Relaxed crystal structures

AgHg2GaS4 (I-42m), relaxed in HSE06:
{"group": "I-42m", "cell": {"a": 5.848, "c": 11.14}, "sites": [["Ag", "2a", 0, 0, 0], ["Hg", "4d", 0, 0.5, 0.25], ["Ga", "2b", 0, 0, 0.5], ["S", "8i", 0.2293, 0.2293, 0.3843]]}

Ag2CdSnSeS3 (Cm), relaxed in HSE06:
{"group": "Cm", "cell": {"a": 8.269, "b": 8.166, "c": 7.33, "beta": 124.14}, "sites": [["Ag", "4b", 0, 0.2351, 0], ["Cd", "2a", 0.4958, 0, 0.4837], ["Sn", "2a", 0.9903, 0, 0.487], ["Se", "2a", 0.3601, 0, 0.7385], ["S", "2a", 0.8703, 0, 0.7208], ["S", "4b", 0.3737, 0.2622, 0.2486]]}

Ag2CdSnSeS3 (Pc), relaxed in HSE06:
{"group": "Pn", "cell": {"a": 8.404, "b": 7.187, "c": 6.819, "beta": 90.16}, "sites": [["Ag", "2a", 0.25, 0.3353, 0], ["Cd", "2a", 0.7444, 0.3143, 0.0158], ["Ag", "2a", 0.0097, 0.853, 0.0198], ["Sn", "2a", -0.0037, 0.1729, 0.5136], ["Se", "2a", 0.2459, 0.3335, 0.3936], ["S", "2a", 0.7584, 0.3207, 0.3914], ["S", "2a", -0.0027, 0.8561, 0.3963], ["S", "2a", -0.0029, 0.1797, 0.8672]]}

Ag2BeGeS4 (I-42m), relaxed in HSE06:
{"group": "I-42m", "cell": {"a": 5.074, "c": 12.331}, "sites": [["Be", "2a", 0, 0, 0], ["Ge", "2b", 0, 0, 0.5], ["Ag", "4d", 0, 0.5, 0.25], ["S", "8i", 0.2415, 0.2415, 0.1019]]}
